Relaxed surfaces of Li4CoGa2 (R-3m)

Miller indices refer to the conventional cell with roughly a = 4.1 Å, c = 19.3 Å. A slab's termination, or an adsorbate's site, needn't be the most stable one. Unless it was free, the lattice is the bulk crystal's, which may come from another functional.

A (0001) slab (4 Co, 8 Ga and 16 Li atoms), relaxed in r2SCAN:
28
Lattice="4.182 0 0 0 7.1948 0 0 0 25.8354" pbc="T T F"
Li 0 0.019 6.985
Li 2.091 3.617 6.985
Li 0 2.421 8.074
Li 2.091 6.018 8.074
Ga 2.091 1.215 8.822
Ga 0 4.813 8.822
Co 0 0.027 9.617
Co 2.091 3.624 9.617
Ga 0 2.433 10.57
Ga 2.091 6.03 10.57
Li 2.091 1.233 11.352
Li 0 4.83 11.352
Li 0 0.038 12.278
Li 2.091 3.635 12.278
Li 0 2.44 13.557
Li 2.091 6.037 13.557
Li 2.091 1.245 14.483
Li 0 4.842 14.483
Ga 0 0.045 15.265
Ga 2.091 3.642 15.265
Co 0 2.451 16.218
Co 2.091 6.048 16.218
Ga 2.091 1.262 17.014
Ga 0 4.86 17.014
Li 0 0.057 17.762
Li 2.091 3.654 17.762
Li 0 2.458 18.851
Li 2.091 6.056 18.851
